Relaxed structures from a DFT study of a Ge dangling bond (backed by two Si and one Ge) near the interface of SiO2 on relaxed Si0.25Ge0.75(001)

They can include metastable forms and reference structures, such as a clean host or a free molecule. Learned potentials proposed many of the starting structures, and made any amorphous part.

A periodic cell (Ge70H3O72Si66, net moment 1 μB), relaxed in HSE06:
211
Lattice="11.2212 0 0 0 11.2212 0 0.0683 0.5976 30.4881" pbc="T T T"
O 10.578 5.569 0.115
O 11.146 0.312 0.368
Ge 6.687 1.172 0.497
Ge 1.68 7.42 0.488
O 5.384 9.298 0.462
O 3.592 11.121 0.452
Si 4.807 4.829 0.724
Si 6.691 6.383 0.742
Si 0.978 1.485 0.801
Si 10.094 10.368 0.831
Si 9.641 4.499 0.898
Si 5.891 8.374 1.72
Si 2.771 0.384 1.816
Ge 5.682 2.936 1.924
Ge 2.917 5.819 1.879
Ge 8.352 0.189 2.031
Ge 0.113 8.644 1.965
Ge 11.066 3.039 2.105
Ge 8.323 5.755 2.336
Ge 4.183 1.611 3.328
Ge 1.47 4.408 3.334
Ge 4.309 7.271 3.287
Ge 7.059 9.821 3.324
Ge 1.594 10.033 3.314
Ge 9.875 7.278 3.427
Ge 9.721 1.599 3.515
Ge 7.021 4.189 3.589
Ge 0.048 0.14 4.744
Si 2.928 8.631 4.745
Ge 5.597 11.309 4.684
Si 2.841 3.011 4.758
Ge 5.58 5.749 4.787
Ge 0.043 5.786 4.778
Si 8.49 8.616 4.828
Si 8.45 2.942 4.989
Ge 1.449 1.598 6.132
Ge 1.487 7.228 6.122
Ge 7.075 7.169 6.142
Ge 7.007 1.488 6.187
Si 4.187 4.368 6.171
Si 9.872 4.383 6.202
Si 4.243 9.978 6.156
Si 9.869 9.985 6.169
Ge 2.86 0.161 7.543
Ge 5.601 2.964 7.549
Ge 5.647 8.597 7.536
Ge 0.042 2.987 7.568
Ge 2.834 5.777 7.561
Ge 8.473 5.768 7.577
Ge 0.041 8.599 7.557
Ge 8.476 11.348 7.579
Ge 4.217 1.583 9.011
Ge 9.854 1.579 8.991
Ge 7.063 4.335 8.982
Ge 1.452 4.364 9.004
Ge 4.237 7.201 8.973
Ge 9.845 7.201 9.004
Ge 1.469 9.976 8.998
Ge 7.067 9.954 8.998
Si 2.858 2.999 10.399
Si 8.482 2.973 10.379
Ge 11.229 5.744 10.402
Ge 5.624 5.756 10.372
Si 2.871 8.588 10.389
Si 8.45 8.592 10.394
Ge 0.04 11.379 10.41
Ge 5.651 11.379 10.4
Si 9.827 9.964 11.736
Ge 1.478 1.612 11.797
Ge 7.096 1.601 11.785
Si 9.833 4.33 11.773
Si 4.227 4.371 11.763
Ge 1.467 7.161 11.756
Ge 7.042 7.185 11.766
Si 4.25 9.964 11.753
Ge 8.438 5.726 13.136
Ge 11.201 8.549 13.09
Ge 0.034 3.014 13.213
Ge 5.669 3.055 13.154
Ge 2.84 5.718 13.201
Ge 5.597 8.575 13.186
Ge 2.922 11.386 13.152
Ge 8.506 11.371 13.173
Ge 1.417 9.964 14.436
Ge 9.853 7.09 14.544
Ge 4.345 1.606 14.581
Ge 9.857 1.605 14.632
Ge 4.152 7.189 14.637
Ge 7.113 9.917 14.563
Ge 1.46 4.347 14.726
Ge 7.014 4.46 14.671
Si 8.528 8.526 15.919
Si 2.683 8.591 15.938
Si 2.891 2.873 16.043
Si 8.446 3.029 15.978
Ge 0.099 11.356 15.955
Ge 5.798 11.376 15.978
Ge 11.253 5.825 16.13
Ge 5.585 5.913 16.128
Ge 3.809 10.386 17.009
Si 2.066 0.859 17.118
Si 10.319 9.521 17.103
Si 7.231 1.568 17.332
Si 0.839 7.844 17.261
Si 4.276 4.298 17.367
Si 7.076 7.385 17.406
Ge 9.921 4.212 17.483
H 10.937 3.164 17.965
O 8.427 0.923 18.284
O 7.768 6.286 18.372
O 6.492 8.547 18.423
Si 5.555 2.673 18.529
O 3.317 5.091 18.483
O 9.884 9.954 18.635
O 1.887 0.803 18.779
O 1.021 7.716 18.909
O 4.383 1.609 18.967
Si 8.894 5.506 19.222
Si 9.002 11.091 19.369
O 0.912 5.231 19.636
Si 2.946 1.599 19.708
Si 2.401 4.636 19.739
O 2.294 3.055 19.813
O 9.957 6.603 19.782
O 6.225 3.195 19.905
Si 6.635 9.169 19.912
Si 0.336 6.706 19.971
O 7.689 10.386 20.009
O 5.176 9.69 20.418
O 9.957 0.616 20.466
O 8.155 4.836 20.506
Si 6.711 4.275 20.979
O 5.589 5.435 21.05
O 7.123 8.027 20.969
O 3.001 5.125 21.143
O 3.2 1.037 21.184
O 3.965 7.521 21.257
O 0.679 7.143 21.481
Si 4.225 5.99 21.698
Si 4.407 9.014 21.685
Si 10.568 11.485 21.935
O 3.12 9.855 22.154
O 10.095 9.965 22.171
O 0.957 11.499 22.166
O 6.854 3.5 22.374
Si 2.563 11.37 22.359
Si 6.922 8.03 22.578
O 5.529 8.835 22.867
O 9.906 1.249 23.023
O 6.884 6.525 23.149
Si 0.499 6.898 23.063
O 4.203 5.85 23.305
O 8.136 8.728 23.329
O 11.026 5.476 23.377
Si 9.664 9.151 23.48
O 10.72 7.978 23.698
O 3.106 0.648 23.801
O 1.913 7.007 23.82
Si 6.571 3.066 23.895
O 5.207 2.225 24.045
O 7.729 2.043 24.349
Si 9.337 1.96 24.354
O 9.893 3.45 24.385
Si 3.202 6.318 24.489
Si 10.138 5 24.64
Si 7.163 5.943 24.637
O 6.544 4.445 24.764
O 8.761 5.829 24.803
O 9.67 10.051 24.784
Si 4.093 1.386 24.857
O 2.808 5.022 25.35
O 3.934 7.398 25.434
O 9.796 1.202 25.707
O 3.209 2.452 25.675
O 6.527 7.002 25.697
O 4.762 11.589 25.941
O 10.961 5.19 26.008
Si 10.22 10.897 25.999
O 0.612 10.775 26.108
Si 3.229 3.882 26.401
Si 5.192 7.603 26.43
O 5.221 9.167 26.859
O 4.658 4.197 27.079
Si 4.512 10.592 27.209
O 9.582 10.289 27.356
O 2.905 10.446 27.364
Si 1.422 11.032 27.491
O 2.189 3.843 27.61
Si 10.729 5.095 27.593
O 1.319 1.384 27.791
O 5.014 6.72 27.774
O 9.229 5.595 27.957
O 10.943 3.568 28.13
Si 5.242 5.176 28.216
O 6.803 4.77 28.343
O 0.584 6.097 28.283
Si 1.173 2.871 28.373
O 5.04 11.165 28.65
Si 10.306 9.754 28.697
O 0.641 10.235 28.664
O 10.353 8.159 28.876
Si 8.073 5.442 29.071
Si 0.183 7.082 29.508
H 7.444 2.321 29.74
O 4.527 4.995 29.653
O 7.535 6.836 29.746
O 1.553 2.835 29.934
O 9.505 10.392 29.938
O 8.672 4.486 30.253
Si 5.108 11.336 30.286
H 2.751 9.036 30.435

A periodic cell (Ge70H3O72Si66, charge -1), relaxed in HSE06:
211
Lattice="11.2212 0 0 0 11.2212 0 0.0683 0.5976 30.4881" pbc="T T T"
O 10.56 5.574 0.1
O 11.143 0.313 0.36
O 3.587 11.118 0.443
Ge 6.681 1.17 0.496
Ge 1.672 7.416 0.486
O 5.379 9.293 0.457
Si 4.804 4.827 0.723
Si 6.687 6.381 0.739
Si 0.976 1.484 0.799
Si 10.091 10.368 0.827
Si 9.636 4.498 0.894
Si 5.886 8.371 1.719
Si 2.767 0.378 1.812
Ge 5.676 2.933 1.925
Ge 2.912 5.815 1.877
Ge 8.348 0.185 2.029
Ge 0.107 8.642 1.964
Ge 11.062 3.039 2.101
Ge 8.317 5.75 2.334
Ge 4.176 1.605 3.326
Ge 1.463 4.406 3.336
Ge 4.304 7.268 3.285
Ge 7.053 9.818 3.323
Ge 1.589 10.031 3.312
Ge 9.869 7.274 3.428
Ge 9.717 1.598 3.513
Ge 7.015 4.186 3.59
Ge 0.043 0.138 4.744
Si 2.921 8.628 4.744
Ge 5.592 11.307 4.686
Si 2.834 3.006 4.758
Ge 5.574 5.746 4.789
Ge 0.037 5.784 4.781
Si 8.483 8.613 4.829
Si 8.444 2.938 4.989
Ge 1.442 1.596 6.135
Ge 1.481 7.226 6.124
Ge 7.068 7.167 6.145
Ge 7.001 1.485 6.19
Si 4.18 4.364 6.173
Si 9.864 4.381 6.203
Si 4.234 9.976 6.156
Si 9.862 9.982 6.17
Ge 2.852 0.158 7.549
Ge 5.637 8.595 7.538
Ge 0.033 2.984 7.571
Ge 5.593 2.961 7.552
Ge 2.826 5.774 7.565
Ge 8.465 5.764 7.582
Ge 0.034 8.597 7.561
Ge 8.47 11.344 7.583
Ge 4.209 1.581 9.017
Ge 9.848 1.574 8.996
Ge 7.054 4.332 8.988
Ge 1.443 4.362 9.008
Ge 4.229 7.197 8.978
Ge 9.836 7.199 9.009
Ge 1.46 9.972 9.005
Ge 7.055 9.952 9
Si 2.848 2.999 10.403
Si 8.473 2.966 10.384
Ge 11.221 5.742 10.409
Ge 5.615 5.752 10.38
Si 2.864 8.584 10.394
Si 8.437 8.589 10.396
Ge 0.031 11.376 10.421
Ge 5.643 11.377 10.408
Si 9.807 9.961 11.74
Ge 1.474 1.609 11.806
Ge 7.088 1.6 11.795
Si 9.823 4.326 11.778
Si 4.216 4.369 11.771
Ge 1.458 7.157 11.764
Ge 7.033 7.182 11.774
Si 4.242 9.96 11.76
Ge 8.427 5.72 13.146
Ge 11.192 8.557 13.088
Ge 5.646 3.043 13.164
Ge 11.245 3.009 13.22
Ge 2.836 5.721 13.214
Ge 5.591 8.571 13.195
Ge 2.917 11.385 13.162
Ge 8.487 11.361 13.188
Ge 1.407 9.959 14.432
Ge 9.85 7.087 14.545
Ge 4.36 1.577 14.602
Ge 9.849 1.596 14.64
Ge 7.078 9.932 14.59
Ge 1.464 4.328 14.733
Ge 6.996 4.455 14.678
Ge 4.115 7.222 14.652
Si 8.519 8.527 15.915
Si 2.881 2.824 16.045
Si 8.417 3.006 15.985
Si 2.722 8.697 15.957
Ge 5.673 11.277 16.042
Ge 0.121 11.368 15.958
Ge 0.037 5.822 16.131
Ge 5.557 5.927 16.124
Si 2.136 0.759 17.138
Si 10.328 9.52 17.075
Si 0.868 7.858 17.224
Si 7.187 1.509 17.296
Si 4.262 4.28 17.346
Si 7.073 7.378 17.41
Ge 3.865 10.232 17.434
Ge 9.911 4.199 17.47
H 10.926 3.155 17.962
O 8.398 0.903 18.277
O 7.751 6.255 18.363
Si 5.56 2.679 18.504
O 3.3 5.036 18.49
O 6.526 8.529 18.461
O 9.899 9.953 18.614
O 1.837 0.869 18.789
O 1.025 7.726 18.885
O 4.353 1.689 19.012
Si 8.898 5.502 19.21
Si 9.015 11.086 19.346
O 0.898 5.243 19.636
Si 2.911 1.621 19.727
Si 2.38 4.634 19.755
O 9.95 6.622 19.753
O 2.248 3.064 19.931
O 6.286 3.21 19.856
Si 0.328 6.726 19.941
Si 6.671 9.164 19.939
O 7.734 10.369 20.035
O 9.977 0.611 20.447
O 8.176 4.859 20.526
O 5.239 9.711 20.488
Si 6.73 4.274 20.957
O 5.588 5.416 21.04
O 7.153 8.017 21
O 2.984 5.174 21.142
O 3.187 1.009 21.186
O 4.008 7.53 21.269
O 0.658 7.164 21.462
Si 4.237 5.992 21.689
Si 4.445 9.016 21.719
Si 10.569 11.471 21.916
O 3.148 9.84 22.195
O 10.054 9.965 22.164
O 0.954 11.445 22.18
O 6.848 3.487 22.355
Si 2.563 11.348 22.363
Si 6.939 8.008 22.602
O 5.553 8.813 22.916
O 9.926 1.252 23.006
Si 0.504 6.91 23.041
O 6.887 6.495 23.152
O 4.219 5.836 23.302
O 11.013 5.498 23.37
O 8.155 8.677 23.378
Si 9.671 9.149 23.485
O 10.76 8.006 23.707
O 3.094 0.646 23.808
O 1.924 6.991 23.792
Si 6.576 3.049 23.873
O 5.213 2.208 24.038
O 7.739 2.026 24.324
Si 9.347 1.962 24.329
O 9.889 3.457 24.362
Si 3.207 6.305 24.471
Si 10.137 5.005 24.631
Si 7.162 5.921 24.64
O 6.556 4.418 24.761
O 8.76 5.826 24.822
O 9.674 10.066 24.779
Si 4.094 1.378 24.85
O 2.807 5.012 25.338
O 3.925 7.385 25.432
O 9.81 1.218 25.692
O 3.22 2.446 25.678
O 6.516 6.976 25.701
O 4.765 11.581 25.937
O 10.964 5.179 26.001
Si 10.227 10.912 25.99
O 0.619 10.78 26.104
Si 3.231 3.88 26.394
Si 5.184 7.591 26.424
O 5.218 9.158 26.85
O 4.658 4.201 27.073
Si 4.514 10.585 27.202
O 9.588 10.309 27.35
O 2.908 10.441 27.361
Si 1.427 11.033 27.487
O 2.192 3.842 27.604
Si 10.728 5.09 27.586
O 1.326 1.384 27.789
O 5.004 6.721 27.777
O 9.228 5.589 27.951
O 10.946 3.565 28.127
Si 5.239 5.176 28.215
O 6.8 4.773 28.337
O 0.58 6.096 28.276
Si 1.177 2.871 28.37
O 5.042 11.155 28.644
Si 10.308 9.76 28.688
O 0.644 10.237 28.659
O 10.353 8.163 28.856
Si 8.071 5.441 29.067
Si 0.177 7.084 29.5
H 7.434 2.315 29.736
O 4.524 4.988 29.651
O 7.534 6.836 29.741
O 1.554 2.835 29.931
O 9.506 10.39 29.931
O 8.668 4.483 30.248
Si 5.105 11.332 30.282
H 2.742 9.03 30.426

A periodic cell (Ge140H7O144Si132, charge +1), relaxed in HSE06:
423
Lattice="11.2212 11.2212 0 -11.2212 11.2212 0 0.0683 0.5976 30.4881" pbc="T T T"
O -0.644 5.571 0.118
O -0.637 16.786 0.118
O -0.076 0.307 0.369
O -0.082 11.527 0.37
Ge 1.674 7.418 0.491
O -5.83 9.29 0.465
O 5.385 9.292 0.463
O -7.627 11.106 0.465
O 3.591 11.111 0.461
Ge -4.538 12.39 0.5
Ge 6.682 12.39 0.498
Ge 1.676 18.638 0.492
Si 4.8 4.821 0.725
Si -4.529 6.376 0.743
Si 4.803 16.041 0.726
Si -4.532 17.598 0.744
Si 0.982 1.474 0.805
Si -1.134 10.363 0.832
Si 10.09 10.365 0.828
Si 0.973 12.698 0.803
Si -1.577 4.496 0.897
Si -1.577 15.717 0.897
Si -5.33 8.367 1.725
Si 5.889 8.369 1.723
Si -8.453 11.592 1.824
Si 2.764 11.596 1.819
Ge 2.908 5.81 1.875
Ge -5.546 14.151 1.928
Ge 5.676 14.151 1.929
Ge 2.909 17.03 1.876
Ge 0.104 8.636 1.966
Ge -2.874 11.408 2.032
Ge 8.348 11.409 2.029
Ge 0.105 19.858 1.965
Ge -0.154 3.035 2.1
Ge -0.159 14.256 2.105
Ge -2.896 5.749 2.333
Ge -2.897 16.972 2.332
Ge 1.463 4.4 3.333
Ge -6.927 7.269 3.281
Ge 4.293 7.27 3.28
Ge -4.157 9.815 3.325
Ge 7.064 9.817 3.321
Ge -9.633 10.021 3.316
Ge 1.587 10.023 3.313
Ge -7.049 12.831 3.331
Ge 4.17 12.832 3.327
Ge 1.463 15.621 3.333
Ge -1.356 7.275 3.429
Ge -1.356 18.496 3.428
Ge -1.509 1.604 3.509
Ge -1.511 12.824 3.512
Ge -4.201 15.409 3.583
Ge 7.02 15.409 3.585
Ge 0.043 0.142 4.737
Ge -5.626 11.307 4.682
Ge 5.595 11.309 4.678
Ge 0.043 11.362 4.737
Si 2.833 3.009 4.765
Ge -5.646 5.754 4.779
Ge 0.037 5.782 4.776
Ge 5.575 5.754 4.777
Si -8.303 8.622 4.754
Si -2.738 8.611 4.837
Si 2.916 8.624 4.75
Si 8.482 8.613 4.835
Si 2.833 14.229 4.764
Ge 0.037 17.003 4.776
Si -2.777 2.94 4.99
Si -2.779 14.161 4.991
Ge 1.44 1.594 6.134
Ge -4.155 7.164 6.146
Ge 1.478 7.223 6.123
Si 4.238 9.977 6.148
Ge 1.44 12.815 6.133
Ge -4.156 18.385 6.143
Ge 1.478 18.443 6.125
Si -1.355 4.381 6.2
Si 4.185 4.372 6.165
Si -6.98 9.974 6.154
Si -1.354 9.986 6.164
Si 9.867 9.986 6.163
Ge -4.221 12.706 6.188
Ge 7 12.706 6.185
Si -1.354 15.601 6.199
Si 4.184 15.593 6.165
Ge -5.579 8.594 7.545
Ge 5.637 8.597 7.536
Ge -8.366 11.378 7.544
Ge 2.854 11.378 7.543
Ge -5.627 14.188 7.547
Ge 5.595 14.188 7.547
Ge 0.035 2.986 7.571
Ge -2.754 5.763 7.58
Ge 2.83 5.774 7.563
Ge 0.032 8.598 7.559
Ge -2.748 11.344 7.577
Ge 8.474 11.346 7.577
Ge 0.035 14.205 7.57
Ge -2.755 16.984 7.577
Ge 2.831 16.994 7.563
Ge 0.033 19.821 7.559
Ge -1.376 1.579 8.991
Ge 1.45 4.361 9.003
Ge -6.993 7.197 8.977
Ge -1.385 7.202 9.005
Ge 4.229 7.201 8.971
Ge -4.15 9.95 9
Ge 7.065 9.948 8.991
Ge -9.757 9.972 8.996
Ge 1.462 9.973 8.996
Ge -7.012 12.806 9.006
Ge -1.38 12.802 8.989
Ge 4.207 12.808 9.005
Ge -4.163 15.552 8.98
Ge 1.447 15.582 9.001
Ge 7.058 15.551 8.983
Ge -1.386 18.422 9.001
Si -2.744 2.972 10.388
Ge 0.003 5.744 10.4
Si -8.358 8.585 10.393
Si -2.774 8.587 10.409
Si 2.862 8.586 10.392
Ge -5.574 11.38 10.394
Ge 0.03 11.378 10.406
Ge 5.649 11.382 10.389
Si -8.371 14.217 10.405
Si -2.749 14.19 10.386
Si 2.849 14.219 10.404
Ge -5.604 16.978 10.37
Ge 0.002 16.965 10.397
Ge 5.62 16.974 10.378
Si -2.782 19.81 10.397
Ge 0.038 22.603 10.407
Si -6.975 9.966 11.746
Si -1.394 9.968 11.75
Si 4.252 9.965 11.742
Si -1.396 21.183 11.727
Si -1.39 4.332 11.775
Ge -4.19 7.184 11.773
Ge 1.467 7.153 11.76
Ge -9.753 12.833 11.8
Ge -4.137 12.818 11.785
Ge 1.448 12.846 11.791
Ge 7.093 12.81 11.786
Si -6.994 15.59 11.76
Si -1.397 15.557 11.768
Si 4.217 15.589 11.77
Ge -4.186 18.4 11.767
Ge 1.459 18.377 11.752
Ge -2.788 5.728 13.14
Ge -0.023 8.532 13.102
Ge -8.305 11.384 13.148
Ge 2.906 11.391 13.121
Ge -2.793 16.944 13.145
Ge -0.028 19.769 13.083
Ge 0.029 3.015 13.219
Ge 2.836 5.708 13.203
Ge -5.635 8.578 13.19
Ge 5.59 8.58 13.184
Ge -2.736 11.363 13.181
Ge 8.514 11.371 13.172
Ge 0.014 14.242 13.221
Ge -5.561 14.273 13.159
Ge 5.683 14.281 13.159
Ge 2.834 16.944 13.205
Ge 1.41 9.988 14.438
Ge 1.404 21.178 14.416
Ge -1.377 18.314 14.54
Ge -1.383 7.09 14.562
Ge 4.162 7.179 14.63
Ge -4.133 9.921 14.577
Ge 7.13 9.897 14.553
Ge -6.877 12.825 14.575
Ge -1.4 12.837 14.626
Ge 4.306 12.841 14.572
Ge 9.863 12.818 14.638
Ge 4.133 18.424 14.638
Ge 1.464 4.34 14.73
Ge 1.435 15.591 14.721
Ge -4.217 15.676 14.676
Ge 7.014 15.689 14.687
Si -2.717 8.526 15.933
Si 2.658 8.539 15.945
Ge 0.055 11.36 15.946
Si -2.694 19.739 15.935
Si 2.658 19.826 15.932
Ge -5.461 11.368 15.994
Ge 5.87 11.421 15.954
Si -8.32 14.092 16.044
Si 2.882 14.143 16.04
Si -2.801 14.244 15.998
Si 8.467 14.264 15.98
Ge 0.105 22.562 15.951
Ge 0.029 5.82 16.133
Ge 5.58 5.912 16.145
Ge 0.004 17.048 16.139
Ge 5.574 17.153 16.134
Ge 3.725 10.524 16.655
Ge -7.445 10.38 17.035
Si -0.931 9.528 17.116
Si -9.164 12.09 17.124
Si 1.984 12.17 17.097
Si -0.902 20.738 17.112
Si 0.791 7.846 17.285
Si -4.015 12.776 17.345
Si 0.827 19.057 17.265
Si -4.155 7.383 17.43
Si 7.064 7.389 17.416
Si 7.26 12.837 17.363
Si -6.953 15.521 17.383
Si 4.283 15.535 17.382
Ge -1.284 4.212 17.502
Ge -1.322 15.433 17.492
H -0.268 3.163 17.973
H -0.299 14.389 17.969
O -2.818 12.139 18.302
O 8.442 12.154 18.289
O -3.462 6.263 18.37
O 6.466 8.562 18.413
O -3.458 17.527 18.392
O 3.294 5.082 18.49
O -4.722 8.537 18.459
H -7.244 10.026 18.505
Si -5.679 13.895 18.541
Si 5.545 13.89 18.544
O 3.325 16.328 18.492
O -1.344 9.965 18.646
O -1.343 21.174 18.641
O 1.933 11.955 18.748
O -9.361 12.044 18.779
O 0.993 7.721 18.925
O 4.394 12.776 18.923
O 1.021 18.921 18.91
O -6.865 12.839 18.96
Si -2.337 5.493 19.23
Si -2.338 16.73 19.235
Si -2.232 11.095 19.39
Si 9.003 11.091 19.379
O 0.896 5.232 19.643
O 0.921 16.435 19.644
Si -8.293 12.819 19.719
Si 2.964 12.792 19.684
O 2.306 14.25 19.732
Si 2.408 15.838 19.737
Si 2.385 4.636 19.756
O -1.283 6.596 19.797
O -1.258 17.809 19.794
O 2.283 3.055 19.852
Si 6.621 9.176 19.908
O -5.008 14.403 19.92
O 6.166 14.395 19.946
Si 0.316 6.702 19.992
Si -4.575 9.15 19.953
O -3.53 10.375 20.039
O 7.673 10.396 19.996
Si 0.342 17.912 19.979
O 5.155 9.697 20.4
O -3.08 4.794 20.492
O -6.028 9.666 20.476
O -1.271 11.844 20.477
O 9.956 11.835 20.473
O -3.081 16.054 20.51
O -4.081 8.004 20.998
O 7.111 8.036 20.963
Si -4.522 15.49 20.989
Si 6.698 15.482 20.999
O -5.648 16.648 21.05
O 3.02 16.284 21.148
O 5.596 16.659 21.065
O 2.983 5.144 21.151
O -8.022 12.226 21.177
O 3.196 12.258 21.169
O 3.969 7.525 21.257
O 3.941 18.716 21.266
O 0.662 7.145 21.497
O 0.695 18.35 21.485
Si 4.218 5.994 21.705
Si -6.82 8.978 21.72
Si 4.401 9.021 21.682
Si 4.218 17.187 21.71
Si -0.662 11.487 21.948
Si 10.571 11.477 21.943
O 3.11 9.861 22.143
O -8.101 9.834 22.179
O -1.135 9.966 22.18
O -10.261 11.487 22.171
O 0.953 11.506 22.158
O -1.125 21.178 22.165
Si -8.656 11.353 22.368
Si 2.557 11.376 22.356
O -4.372 14.72 22.384
O 6.857 14.716 22.393
Si -4.294 7.999 22.607
Si 6.916 8.039 22.576
O -5.703 8.774 22.9
O 5.529 8.858 22.858
O -1.319 12.472 23.037
O 9.908 12.461 23.028
Si 0.491 6.9 23.082
O -4.355 17.755 23.146
Si 0.503 18.111 23.068
O -4.314 6.492 23.168
O 4.197 5.852 23.311
O 8.135 8.729 23.323
O 4.197 17.052 23.316
O -0.202 5.478 23.392
O -3.091 8.721 23.35
O -0.19 16.689 23.377
Si -1.565 9.154 23.494
Si -1.557 20.366 23.478
O -0.504 7.984 23.715
O -0.505 19.189 23.691
O 1.91 7.008 23.828
O -8.111 11.865 23.802
O 3.103 11.876 23.791
O 1.915 18.225 23.827
Si -4.655 14.288 23.907
Si 6.574 14.273 23.914
O -6.018 13.448 24.054
O 5.206 13.439 24.052
O -1.334 3.442 24.381
Si -1.889 13.184 24.368
O 7.73 13.244 24.358
Si 9.338 13.171 24.36
O -3.496 13.267 24.362
O -1.332 14.673 24.393
Si 3.198 6.316 24.498
Si 3.199 17.531 24.5
Si -1.087 16.223 24.639
Si -4.063 17.171 24.634
Si -1.081 4.987 24.657
Si -4.049 5.924 24.666
O -2.452 5.817 24.842
O -1.56 10.065 24.788
O 6.553 15.647 24.79
O -4.682 15.674 24.766
O -2.463 17.056 24.784
O -1.543 21.267 24.78
Si -7.131 12.604 24.864
Si 4.087 12.604 24.861
O 2.806 5.019 25.356
O 3.934 7.397 25.439
O 2.798 16.238 25.361
O 3.937 18.61 25.441
O -4.694 6.991 25.71
O 6.528 7.008 25.697
O -1.429 12.429 25.722
O 9.803 12.416 25.712
O -8.021 13.669 25.677
O 3.203 13.67 25.678
O -6.462 11.585 25.947
O 4.75 11.58 25.941
O -0.247 5.159 26.019
Si -1.007 10.901 26.009
Si 10.225 10.888 26
O -0.268 16.421 26.007
O 0.607 10.774 26.114
O 0.616 21.987 26.111
Si 3.225 3.877 26.406
Si -6.029 7.596 26.439
Si 5.192 7.6 26.435
Si 3.225 15.098 26.409
O -5.998 9.162 26.863
O 5.218 9.164 26.867
O -6.566 15.409 27.081
O 4.657 15.413 27.081
Si -6.71 10.585 27.213
Si 4.505 10.587 27.213
O -1.646 10.287 27.361
O 9.582 10.278 27.354
O -8.315 10.434 27.37
O 2.899 10.438 27.369
Si -9.798 11.022 27.496
Si 1.417 11.027 27.497
O 2.187 3.836 27.615
Si -0.487 5.079 27.604
O 2.191 15.057 27.62
Si -0.495 16.315 27.592
O 5.015 6.712 27.775
O -9.899 12.595 27.798
O 1.316 12.6 27.798
O 5.011 17.936 27.784
O -1.988 5.583 27.961
O -1.995 16.815 27.959
O -0.281 14.786 28.125
O -0.276 3.556 28.152
Si -5.98 16.389 28.217
Si 5.241 16.39 28.22
O 0.586 6.088 28.288
O -4.42 15.983 28.346
O 6.802 15.987 28.345
O 0.583 17.314 28.283
Si 1.178 2.86 28.382
Si 1.168 14.088 28.377
Si -0.921 9.748 28.699
O 0.635 10.23 28.669
O -6.183 11.158 28.654
O 5.033 11.163 28.652
Si -0.917 20.968 28.697
O 0.64 21.446 28.667
O -0.872 8.152 28.87
O -0.874 19.373 28.88
Si -3.148 5.436 29.072
Si -3.151 16.659 29.072
Si 0.181 7.08 29.505
Si 0.183 18.3 29.507
O -3.686 6.831 29.747
H -3.781 13.544 29.746
H 7.435 13.544 29.742
O -6.697 16.21 29.654
O 4.526 16.205 29.657
O -3.691 18.053 29.747
O 1.566 2.823 29.942
O -1.722 10.38 29.943
O 9.503 10.388 29.936
O 1.542 14.054 29.939
O -2.549 4.483 30.258
Si -6.113 11.328 30.289
Si 5.105 11.33 30.288
O -2.548 15.706 30.255
H 2.749 9.034 30.446
H 2.753 20.254 30.448
